Relaxed crystal structures

GdZr6TaO16 (P1), relaxed in r2SCAN:
{"group": "P1", "cell": {"a": 10.346, "b": 5.233, "c": 5.291, "alpha": 90.04, "beta": 98.53, "gamma": 89.78}, "sites": [["Gd", "1a", 0.1159, 0.0279, 0.2788], ["Zr", "1a", 0.6107, 0.0385, 0.2896], ["Zr", "1a", 0.3907, 0.9608, 0.7113], ["Ta", "1a", 0.8864, 0.9544, 0.7028], ["Zr", "1a", 0.3872, 0.5428, 0.2067], ["Zr", "1a", 0.8865, 0.5311, 0.2068], ["Zr", "1a", 0.1124, 0.4564, 0.786], ["Zr", "1a", 0.6123, 0.4619, 0.7881], ["O", "1a", 0.0144, 0.7346, 0.5228], ["O", "1a", 0.5361, 0.744, 0.5241], ["O", "1a", 0.4815, 0.2652, 0.4837], ["O", "1a", 0.9651, 0.2518, 0.4827], ["O", "1a", 0.478, 0.2426, 0.981], ["O", "1a", 0.9623, 0.2304, 0.9554], ["O", "1a", 0.0096, 0.748, -0.0097], ["O", "1a", 0.5274, 0.7575, 0.0181], ["O", "1a", 0.2154, 0.1477, 0.6932], ["O", "1a", 0.723, 0.1613, 0.6608], ["O", "1a", 0.3144, 0.8714, 0.327], ["O", "1a", 0.789, 0.842, 0.3476], ["O", "1a", 0.29, 0.6502, 0.8185], ["O", "1a", 0.7811, 0.6853, 0.8347], ["O", "1a", 0.203, 0.3986, 0.1725], ["O", "1a", 0.7141, 0.3417, 0.1571]]}

GdZr7O15F (P1), relaxed in r2SCAN:
{"group": "P1", "cell": {"a": 10.385, "b": 5.285, "c": 5.336, "alpha": 89.94, "beta": 98.88, "gamma": 90.06}, "sites": [["Gd", "1a", 0.1064, 0.042, 0.2827], ["Zr", "1a", 0.6156, 0.0357, 0.2937], ["Zr", "1a", 0.3926, 0.9641, 0.7213], ["Zr", "1a", 0.888, 0.9565, 0.707], ["Zr", "1a", 0.3947, 0.5212, 0.1983], ["Zr", "1a", 0.8865, 0.5359, 0.2059], ["Zr", "1a", 0.1104, 0.4617, 0.7863], ["Zr", "1a", 0.6145, 0.4594, 0.7854], ["O", "1a", 0.02, 0.7319, 0.5184], ["O", "1a", 0.5209, 0.7345, 0.5178], ["O", "1a", 0.4751, 0.2509, 0.4768], ["O", "1a", 0.9673, 0.2625, 0.4846], ["O", "1a", 0.4755, 0.2425, 0.9815], ["O", "1a", 0.969, 0.2479, 0.9683], ["O", "1a", 0.015, 0.7456, 0.0013], ["O", "1a", 0.5252, 0.7611, 0.0198], ["O", "1a", 0.2202, 0.1577, 0.6832], ["O", "1a", 0.7113, 0.1574, 0.6589], ["F", "1a", 0.3059, 0.8658, 0.3149], ["O", "1a", 0.7847, 0.8351, 0.3397], ["O", "1a", 0.2889, 0.6626, 0.8203], ["O", "1a", 0.7782, 0.6664, 0.8386], ["O", "1a", 0.2149, 0.3879, 0.1684], ["O", "1a", 0.7112, 0.3365, 0.1577]]}

GdZr7O15F (P1), relaxed in PBE0:
{"group": "P1", "cell": {"a": 10.386, "b": 5.26, "c": 5.337, "alpha": 89.91, "beta": 99.09, "gamma": 90.03}, "sites": [["Gd", "1a", 0.106, 0.042, 0.2839], ["Zr", "1a", 0.6159, 0.0356, 0.2943], ["Zr", "1a", 0.3925, 0.9646, 0.721], ["Zr", "1a", 0.8876, 0.9558, 0.7071], ["Zr", "1a", 0.3946, 0.5212, 0.196], ["Zr", "1a", 0.8858, 0.5357, 0.2059], ["Zr", "1a", 0.1104, 0.4612, 0.7879], ["Zr", "1a", 0.615, 0.4595, 0.7854], ["O", "1a", 0.019, 0.732, 0.5204], ["O", "1a", 0.5204, 0.7347, 0.5189], ["O", "1a", 0.4758, 0.2498, 0.4744], ["O", "1a", 0.9674, 0.262, 0.4846], ["O", "1a", 0.4763, 0.244, 0.9793], ["O", "1a", 0.9695, 0.2479, 0.9674], ["O", "1a", 0.0139, 0.7441, 0.0027], ["O", "1a", 0.5244, 0.7612, 0.0207], ["O", "1a", 0.2216, 0.1632, 0.6793], ["O", "1a", 0.7125, 0.1627, 0.6538], ["F", "1a", 0.304, 0.8585, 0.3217], ["O", "1a", 0.7831, 0.8288, 0.3458], ["O", "1a", 0.2879, 0.6684, 0.8255], ["O", "1a", 0.7768, 0.6718, 0.8448], ["O", "1a", 0.2164, 0.3825, 0.1631], ["O", "1a", 0.7124, 0.3307, 0.1525]]}

GdZr6NbO16 (P1), relaxed in r2SCAN:
{"group": "P1", "cell": {"a": 10.408, "b": 5.189, "c": 5.432, "alpha": 89.52, "beta": 98.13, "gamma": 88.29}, "sites": [["Gd", "1a", 0.1137, 0.0194, 0.276], ["Zr", "1a", 0.6132, 0.0466, 0.2932], ["Zr", "1a", 0.3891, 0.9654, 0.7268], ["Zr", "1a", 0.8854, 0.9586, 0.7061], ["Nb", "1a", 0.3766, 0.5302, 0.1899], ["Zr", "1a", 0.8838, 0.5351, 0.2062], ["Zr", "1a", 0.1056, 0.451, 0.7717], ["Zr", "1a", 0.6174, 0.4741, 0.7888], ["O", "1a", 0.0186, 0.7328, 0.5207], ["O", "1a", 0.5407, 0.7959, 0.5717], ["O", "1a", 0.4746, 0.2986, 0.4506], ["O", "1a", 0.9706, 0.255, 0.4741], ["O", "1a", 0.4808, 0.2463, 0.9636], ["O", "1a", 0.9756, 0.2389, 0.9569], ["O", "1a", 0.0149, 0.7284, 0.0061], ["O", "1a", 0.5122, 0.7465, 0.055], ["O", "1a", 0.2278, 0.1977, 0.6294], ["O", "1a", 0.7189, 0.2027, 0.6267], ["O", "1a", 0.3024, 0.7763, 0.3764], ["O", "1a", 0.7779, 0.8129, 0.3646], ["O", "1a", 0.2761, 0.6995, 0.8646], ["O", "1a", 0.7741, 0.7015, 0.8701], ["O", "1a", 0.2335, 0.3178, 0.1132], ["O", "1a", 0.7203, 0.3127, 0.1313]]}

GdZr6VO16 (P1), relaxed in r2SCAN:
{"group": "P1", "cell": {"a": 10.341, "b": 5.163, "c": 5.42, "alpha": 89.33, "beta": 97.91, "gamma": 87.57}, "sites": [["Gd", "1a", 0.1162, 0.0151, 0.2737], ["Zr", "1a", 0.6094, 0.0544, 0.2873], ["Zr", "1a", 0.388, 0.9623, 0.7468], ["Zr", "1a", 0.8836, 0.9645, 0.7054], ["V", "1a", 0.3696, 0.5279, 0.1878], ["Zr", "1a", 0.8821, 0.5374, 0.2075], ["Zr", "1a", 0.1073, 0.4519, 0.7717], ["Zr", "1a", 0.6158, 0.4845, 0.7873], ["O", "1a", 0.0194, 0.7347, 0.5214], ["O", "1a", 0.5407, 0.8264, 0.5874], ["O", "1a", 0.476, 0.3392, 0.4251], ["O", "1a", 0.9719, 0.2551, 0.4718], ["O", "1a", 0.4834, 0.2459, 0.9536], ["O", "1a", 0.9796, 0.2385, 0.9569], ["O", "1a", 0.0145, 0.727, 0.0078], ["O", "1a", 0.5044, 0.7419, 0.0696], ["O", "1a", 0.228, 0.1913, 0.6255], ["O", "1a", 0.7189, 0.2185, 0.6172], ["O", "1a", 0.306, 0.7475, 0.3716], ["O", "1a", 0.7753, 0.8128, 0.3705], ["O", "1a", 0.2739, 0.6918, 0.8716], ["O", "1a", 0.7715, 0.7144, 0.8764], ["O", "1a", 0.2442, 0.3104, 0.1175], ["O", "1a", 0.7224, 0.3102, 0.1224]]}

EuZr6WO16 (P1), relaxed in r2SCAN:
{"group": "P1", "cell": {"a": 10.462, "b": 5.177, "c": 5.436, "alpha": 90.07, "beta": 97.26, "gamma": 87.09}, "sites": [["Eu", "1a", 0.1216, -0.0044, 0.2653], ["Zr", "1a", 0.6161, 0.0494, 0.2981], ["Zr", "1a", 0.3843, 0.9689, 0.7363], ["Zr", "1a", 0.8843, 0.9549, 0.706], ["W", "1a", 0.3748, 0.5208, 0.1781], ["Zr", "1a", 0.8835, 0.5248, 0.2063], ["Zr", "1a", 0.0977, 0.4422, 0.762], ["Zr", "1a", 0.6191, 0.4854, 0.7891], ["O", "1a", 0.0153, 0.7222, 0.5165], ["O", "1a", 0.5446, 0.8246, 0.5942], ["O", "1a", 0.4799, 0.3257, 0.4418], ["O", "1a", 0.9693, 0.2465, 0.4743], ["O", "1a", 0.4783, 0.2603, 0.9612], ["O", "1a", 0.9751, 0.2301, 0.9524], ["O", "1a", 0.0083, 0.7139, -0.0023], ["O", "1a", 0.5052, 0.7489, 0.0698], ["O", "1a", 0.2316, 0.2078, 0.6213], ["O", "1a", 0.7205, 0.2134, 0.6208], ["O", "1a", 0.314, 0.7495, 0.4001], ["O", "1a", 0.7747, 0.8026, 0.3741], ["O", "1a", 0.27, 0.7174, 0.8859], ["O", "1a", 0.7702, 0.7104, 0.8809], ["O", "1a", 0.2393, 0.3159, 0.1076], ["O", "1a", 0.7197, 0.3078, 0.125]]}

EuZr6WO16 (P1), relaxed in PBE0:
{"group": "P1", "cell": {"a": 10.406, "b": 5.164, "c": 5.403, "alpha": 90.12, "beta": 97.6, "gamma": 88.01}, "sites": [["Eu", "1a", 0.1177, 0.0063, 0.2698], ["Zr", "1a", 0.6133, 0.0472, 0.2995], ["Zr", "1a", 0.3827, 0.9611, 0.7268], ["Zr", "1a", 0.8834, 0.9576, 0.7046], ["W", "1a", 0.377, 0.5172, 0.1787], ["Zr", "1a", 0.8817, 0.5287, 0.2045], ["Zr", "1a", 0.1024, 0.4519, 0.7655], ["Zr", "1a", 0.6165, 0.4769, 0.789], ["O", "1a", 0.0167, 0.7299, 0.5166], ["O", "1a", 0.5443, 0.8127, 0.5906], ["O", "1a", 0.4802, 0.3156, 0.4519], ["O", "1a", 0.9713, 0.2511, 0.4717], ["O", "1a", 0.4796, 0.2432, 0.9675], ["O", "1a", 0.9782, 0.2353, 0.9547], ["O", "1a", 0.0102, 0.7243, 0.0026], ["O", "1a", 0.5075, 0.737, 0.0644], ["O", "1a", 0.2285, 0.2061, 0.6217], ["O", "1a", 0.721, 0.2083, 0.6233], ["O", "1a", 0.3091, 0.7761, 0.3821], ["O", "1a", 0.7762, 0.8078, 0.3684], ["O", "1a", 0.2665, 0.7177, 0.8781], ["O", "1a", 0.7729, 0.7014, 0.8733], ["O", "1a", 0.2365, 0.3176, 0.1103], ["O", "1a", 0.7194, 0.3075, 0.1266]]}

GdPaZr6O16 (P1), relaxed in r2SCAN:
{"group": "P1", "cell": {"a": 5.246, "b": 5.298, "c": 10.8, "alpha": 90.07, "beta": 98.65, "gamma": 89.61}, "sites": [["Gd", "1a", 0.2287, 0.0185, 0.1467], ["Zr", "1a", 0.2241, 0.0432, 0.6451], ["Zr", "1a", 0.7919, 0.9583, 0.3629], ["Zr", "1a", 0.7638, 0.9539, 0.8479], ["Pa", "1a", 0.7691, 0.5212, 0.1035], ["Zr", "1a", 0.7759, 0.5423, 0.6029], ["Zr", "1a", 0.2388, 0.4493, 0.4], ["Zr", "1a", 0.2087, 0.4591, 0.8865], ["O", "1a", 0.0653, 0.7247, 0.2722], ["O", "1a", 0.0406, 0.7415, 0.7566], ["O", "1a", 0.9569, 0.25, 0.2518], ["O", "1a", 0.9475, 0.2568, 0.7369], ["O", "1a", 0.9635, 0.2426, 0.4945], ["O", "1a", 0.9302, 0.2372, 0.9794], ["O", "1a", 0.024, 0.7424, -0.0031], ["O", "1a", 0.0523, 0.7599, 0.5153], ["O", "1a", 0.4555, 0.1712, 0.3374], ["O", "1a", 0.4227, 0.1652, 0.8275], ["O", "1a", 0.6172, 0.8481, 0.1753], ["O", "1a", 0.5666, 0.8347, 0.6705], ["O", "1a", 0.5789, 0.6648, 0.4243], ["O", "1a", 0.5454, 0.6741, 0.9159], ["O", "1a", 0.3978, 0.3684, 0.0738], ["O", "1a", 0.4357, 0.3354, 0.5828]]}

GdZr6VO16 (P1), relaxed in r2SCAN:
{"group": "P1", "cell": {"a": 5.136, "b": 5.12, "c": 10.831, "alpha": 90.78, "beta": 94.17, "gamma": 89.85}, "sites": [["Gd", "1a", 0.2574, -0.0123, 0.126], ["Zr", "1a", 0.2272, 0.0434, 0.6383], ["Zr", "1a", 0.786, 0.9674, 0.3677], ["Zr", "1a", 0.7231, 0.982, 0.8645], ["V", "1a", 0.7656, 0.4885, 0.1231], ["Zr", "1a", 0.7591, 0.5406, 0.6158], ["Zr", "1a", 0.2576, 0.4688, 0.3896], ["Zr", "1a", 0.2078, 0.4814, 0.8839], ["O", "1a", 0.084, 0.7748, 0.2897], ["O", "1a", -0.0029, 0.7512, 0.7757], ["O", "1a", 0.9539, 0.2813, 0.2216], ["O", "1a", 0.957, 0.2589, 0.7262], ["O", "1a", 0.9747, 0.2538, 0.4771], ["O", "1a", 1.011, 0.1893, 0.9669], ["O", "1a", 0.9574, 0.6745, 0.0284], ["O", "1a", 0.0368, 0.7548, 0.5294], ["O", "1a", 0.4689, 0.1987, 0.3014], ["O", "1a", 0.4582, 0.254, 0.796], ["O", "1a", 0.6004, 0.7149, 0.2048], ["O", "1a", 0.5175, 0.7893, 0.7019], ["O", "1a", 0.5557, 0.7181, 0.4519], ["O", "1a", 0.4462, 0.7885, 0.9514], ["O", "1a", 0.5268, 0.3087, 0.0432], ["O", "1a", 0.4628, 0.2837, 0.551]]}

GdZr6NbO16 (P1), relaxed in r2SCAN:
{"group": "P1", "cell": {"a": 5.172, "b": 5.169, "c": 10.789, "alpha": 91.47, "beta": 95.84, "gamma": 89.7}, "sites": [["Gd", "1a", 0.2584, -0.0087, 0.1269], ["Zr", "1a", 0.2225, 0.0478, 0.6416], ["Zr", "1a", 0.791, 0.9498, 0.3638], ["Zr", "1a", 0.7285, 0.9724, 0.862], ["Nb", "1a", 0.7823, 0.4915, 0.1202], ["Zr", "1a", 0.7663, 0.5444, 0.6111], ["Zr", "1a", 0.2531, 0.4522, 0.3928], ["Zr", "1a", 0.2057, 0.482, 0.8863], ["O", "1a", 0.07, 0.7318, 0.2745], ["O", "1a", 0.0112, 0.7597, 0.7692], ["O", "1a", 0.9568, 0.247, 0.2305], ["O", "1a", 0.9521, 0.2652, 0.7309], ["O", "1a", 0.9711, 0.246, 0.4823], ["O", "1a", -0.0276, 0.2276, 0.9777], ["O", "1a", 0.9638, 0.7102, 0.0145], ["O", "1a", 0.0421, 0.7542, 0.5217], ["O", "1a", 0.471, 0.1914, 0.3094], ["O", "1a", 0.4468, 0.2403, 0.8036], ["O", "1a", 0.5947, 0.7409, 0.2024], ["O", "1a", 0.5275, 0.795, 0.6963], ["O", "1a", 0.5585, 0.7052, 0.4461], ["O", "1a", 0.4557, 0.7862, 0.9481], ["O", "1a", 0.484, 0.323, 0.0494], ["O", "1a", 0.4563, 0.2926, 0.5597]]}

GdZr6NbO16 (P1), relaxed in r2SCAN:
{"group": "P1", "cell": {"a": 5.188, "b": 5.174, "c": 10.91, "alpha": 89.99, "beta": 97.32, "gamma": 88.45}, "sites": [["Gd", "1a", 0.2307, 0.0096, 0.1385], ["Zr", "1a", 0.2266, 0.0439, 0.6406], ["Zr", "1a", 0.7856, 0.9621, 0.3641], ["Zr", "1a", 0.7503, 0.9523, 0.8569], ["Nb", "1a", 0.7508, 0.5099, 0.0992], ["Zr", "1a", 0.7719, 0.5413, 0.6073], ["Zr", "1a", 0.2458, 0.4642, 0.3947], ["Zr", "1a", 0.2095, 0.4573, 0.8868], ["O", "1a", 0.0807, 0.7696, 0.2877], ["O", "1a", 0.0327, 0.7477, 0.7682], ["O", "1a", 0.9373, 0.2867, 0.2253], ["O", "1a", 0.952, 0.2546, 0.7298], ["O", "1a", 0.9683, 0.2485, 0.4814], ["O", "1a", 0.9516, 0.2266, 0.9737], ["O", "1a", -0.0018, 0.7084, 0.0141], ["O", "1a", 0.0449, 0.7551, 0.5245], ["O", "1a", 0.4577, 0.2004, 0.3131], ["O", "1a", 0.4409, 0.2054, 0.8075], ["O", "1a", 0.6051, 0.7651, 0.1914], ["O", "1a", 0.5452, 0.7961, 0.6893], ["O", "1a", 0.5653, 0.7011, 0.4395], ["O", "1a", 0.513, 0.7184, 0.9405], ["O", "1a", 0.4629, 0.3049, 0.0512], ["O", "1a", 0.4524, 0.3016, 0.5636]]}

GdZr7O15F (P1), relaxed in r2SCAN:
{"group": "P1", "cell": {"a": 10.246, "b": 5.325, "c": 5.16, "alpha": 89.82, "beta": 88.89, "gamma": 89.78}, "sites": [["Gd", "1a", 0.1341, 0.0342, 0.2611], ["Zr", "1a", 0.6266, 0.0279, 0.2462], ["Zr", "1a", 0.3658, 0.97, 0.7513], ["Zr", "1a", 0.8572, 0.9733, 0.7288], ["Zr", "1a", 0.1349, 0.4767, 0.7502], ["Zr", "1a", 0.6277, 0.47, 0.7517], ["Zr", "1a", 0.3642, 0.5297, 0.2478], ["Zr", "1a", 0.8585, 0.5205, 0.2498], ["O", "1a", 0.0277, 0.4028, 0.1045], ["O", "1a", 0.5348, 0.3663, 0.1079], ["O", "1a", 0.4732, 0.6386, 0.599], ["O", "1a", 0.9702, 0.6603, 0.586], ["O", "1a", 0.0252, 0.1554, 0.642], ["O", "1a", 0.5341, 0.1344, 0.6052], ["O", "1a", 0.4678, 0.8639, 0.0998], ["F", "1a", 0.949, 0.879, 0.0974], ["O", "1a", 0.2757, 0.2458, 0.9929], ["O", "1a", 0.7655, 0.2198, 0.0012], ["O", "1a", 0.2411, 0.7613, 0.5122], ["O", "1a", 0.7313, 0.7727, 0.4852], ["O", "1a", 0.2709, 0.274, 0.5054], ["O", "1a", 0.7662, 0.2709, 0.4994], ["O", "1a", 0.2359, 0.7282, 0.9986], ["O", "1a", 0.7345, 0.722, -0.0126]]}
